Relaxed crystal structures

InAsS (P21/m), relaxed in r2SCAN+rVV10:
{"group": "P2_1/m", "cell": {"a": 3.993, "b": 3.859, "c": 8.482, "beta": 94.36}, "sites": [["In", "2e", 0.2771, 0.25, 0.1715], ["As", "2e", 0.2983, 0.25, 0.485], ["S", "2e", 0.2272, 0.25, 0.8705]]}

Zr3InS (Cmcm), relaxed in r2SCAN+rVV10:
{"group": "Cmcm", "cell": {"a": 3.585, "b": 12.094, "c": 9.66}, "sites": [["Zr", "4c", 0, 0.0448, 0.25], ["Zr", "8f", 0, 0.3583, 0.0467], ["In", "4c", 0, 0.7427, 0.25], ["S", "4a", 0, 0, 0]]}

In2Ta2NbS6 (R32), relaxed in r2SCAN+rVV10:
{"group": "R32", "cell": {"a": 5.782, "c": 24.466}, "sites": [["In", "6c", 0, 0, 0.1489], ["Ta", "6c", 0, 0, 0.3331], ["Nb", "3a", 0, 0, 0], ["S", "18f", 0.001, 0.3382, 0.0635]]}

In2Ta2NbS6 (P-62m), relaxed in r2SCAN+rVV10:
{"group": "P-62m", "cell": {"a": 5.788, "c": 7.93}, "sites": [["Nb", "1a", 0, 0, 0], ["Ta", "2c", "1/3", "2/3", 0], ["In", "2d", "1/3", "2/3", 0.5], ["S", "6i", 0.3341, 0, 0.1957]]}

Sc3InS (Pnma), relaxed in r2SCAN+rVV10:
{"group": "Pnma", "cell": {"a": 8.376, "b": 3.642, "c": 13.819}, "sites": [["Sc", "4c", 0.0344, 0.25, 0.1128], ["Sc", "4c", 0.1643, 0.25, 0.5049], ["Sc", "4c", 0.2941, 0.25, 0.7839], ["In", "4c", 0.4253, 0.25, 0.1705], ["S", "4c", 0.1558, 0.25, 0.9436]]}

Sc3InS (Pnma), relaxed in r2SCAN+rVV10:
{"group": "Pnma", "cell": {"a": 7.214, "b": 9.632, "c": 6.196}, "sites": [["In", "4c", 0.1048, 0.25, 0.9341], ["S", "4b", 0, 0, 0.5], ["Sc", "4c", 0.4791, 0.25, 0.1153], ["Sc", "8d", 0.3165, 0.0438, 0.6596]]}
